Relaxed point defects in Y2Sc3RuSn2 (P4/mmm)

Each is one defect in a periodic cell, named by the atoms that it adds and removes. Nearby atoms may have rearranged, and its site needn't be the most stable one. Unless it was free, the lattice is the bulk crystal's, which may come from another functional.

One interstitial N atom (NRu16Sc48Sn32Y32, net moment 0.6 μB), relaxed in r2SCAN with the lattice free:
129
Lattice="0 8.9599 0 8.9599 8.9599 0 -22.3998 -22.3999 -38.799" pbc="T T T"
Sn -17.909 -13.452 -36.695
Sn -17.909 -8.951 -36.695
Sn -13.45 -8.951 -36.695
Sn -13.45 -4.492 -36.695
Y -20.159 -11.201 -36.179
Y -20.159 -15.681 -36.041
Y -15.679 -11.201 -36.041
Y -15.679 -6.721 -36.047
Y -17.915 -13.445 -33.519
Y -17.915 -8.957 -33.519
Y -13.443 -8.957 -33.519
Y -13.443 -4.485 -33.519
Sn -11.199 -2.241 -32.952
Sn -15.679 -11.201 -32.9
Sn -15.679 -6.721 -32.897
Sn -11.199 -6.721 -32.9
Sc -15.679 -13.441 -30.669
Sc -13.433 -11.201 -30.677
Sc -15.679 -8.962 -30.669
Sc -11.199 -8.968 -30.677
Sc -13.439 -6.721 -30.669
Sc -8.96 -6.721 -30.669
Sc -11.199 -4.475 -30.677
Sc -8.966 -2.241 -30.677
Ru -15.679 -11.201 -29.123
Ru -13.438 -8.963 -29.12
Ru -15.679 -6.721 -29.116
Ru -11.199 -6.721 -29.123
Ru -13.438 -4.48 -29.12
Ru -8.961 -4.48 -29.12
Ru -11.199 -2.241 -29.114
Ru -8.961 -0.003 -29.12
Sc -15.679 -13.44 -27.566
Sc -13.443 -11.201 -27.567
Sc -15.679 -8.962 -27.566
Sc -11.199 -8.958 -27.567
Sc -13.438 -6.721 -27.566
Sc -8.961 -6.721 -27.566
Sc -11.199 -4.485 -27.567
Sc -8.956 -2.241 -27.567
Sn -11.199 -6.721 -25.332
Sn -11.199 -2.241 -25.34
Sn -6.72 -2.241 -25.332
Sn -6.72 2.238 -25.335
Y -13.44 -8.961 -24.708
Y -13.44 -4.482 -24.708
Y -8.959 -4.482 -24.708
Y -8.959 -0.001 -24.708
Y -11.2 -6.721 -22.184
Y -11.2 -2.241 -22.188
Y -6.72 -2.241 -22.184
Y -6.72 2.238 -22.185
Sn -8.96 -4.481 -21.527
Sn -8.96 -0.002 -21.527
Sn -4.479 -0.002 -21.527
Sn -4.479 4.479 -21.527
Sc -11.2 -8.962 -19.408
Sc -8.959 -6.721 -19.409
Sc -11.2 -4.481 -19.408
Sc -6.72 -4.482 -19.409
Sc -8.96 -2.241 -19.408
Sc -4.479 -2.241 -19.408
Sc -6.72 -0.001 -19.409
Sc -4.48 2.238 -19.409
Sn -8.959 -4.482 -17.289
Sn -8.959 -0.001 -17.289
Sn -4.48 -0.001 -17.289
Sn -4.48 4.478 -17.289
Y -6.72 -2.241 -16.633
Y -6.72 2.238 -16.629
Y -2.24 2.238 -16.633
Y -2.24 6.718 -16.632
Y -4.479 -0.002 -14.109
Y -4.479 4.479 -14.109
Y 0 4.479 -14.109
Y 0 8.958 -14.109
Sn -6.72 -2.241 -13.485
Sn -6.72 2.238 -13.477
Sn -2.24 2.238 -13.485
Sn -2.24 6.718 -13.482
Sc -4.481 -2.241 -11.251
Sc -2.24 0 -11.251
Sc -2.24 4.477 -11.251
Sc 0.001 6.718 -11.251
Sc -4.476 2.238 -11.249
Sc -0.003 2.238 -11.249
Sc 2.24 4.482 -11.249
Sc 2.24 8.955 -11.249
Ru -4.481 0 -9.697
Ru -2.24 2.238 -9.694
Ru -4.481 4.477 -9.697
Ru 0.002 4.477 -9.697
Ru -2.24 6.718 -9.701
Ru 2.24 6.718 -9.694
Ru 0.002 8.96 -9.697
Ru 2.24 11.198 -9.703
Sc -4.48 -2.241 -8.148
Sc -2.24 -0.001 -8.148
Sc -4.486 2.238 -8.14
Sc 0.007 2.238 -8.14
Sc -2.24 4.478 -8.148
Sc 2.24 4.472 -8.14
Sc 0.001 6.718 -8.148
Sc 2.24 8.965 -8.14
Sn -2.24 2.238 -5.917
Sn -2.24 6.718 -5.92
Sn 2.24 6.718 -5.917
Sn 2.24 11.198 -5.865
Y -0.004 4.482 -5.298
Y -0.004 8.954 -5.298
Y 4.484 8.954 -5.298
Y 4.484 13.442 -5.298
Y 2.24 6.718 -2.776
Y 6.72 11.198 -2.776
Y 6.72 15.678 -2.77
Y 2.24 11.198 -2.638
Sn -0.01 4.489 -2.122
Sn -0.01 8.948 -2.122
Sn 4.491 8.948 -2.122
Sn 4.491 13.449 -2.122
Sc 0.054 2.238 -0.009
Sc 2.24 4.425 -0.009
Sc 0.007 6.718 -0.009
Sc 4.474 6.718 -0.009
Sc 2.24 9.012 -0.009
Sc 6.72 8.965 -0.009
N 2.24 11.198 -0.009
Sc 4.427 11.198 -0.009
Sc 6.72 13.432 -0.009
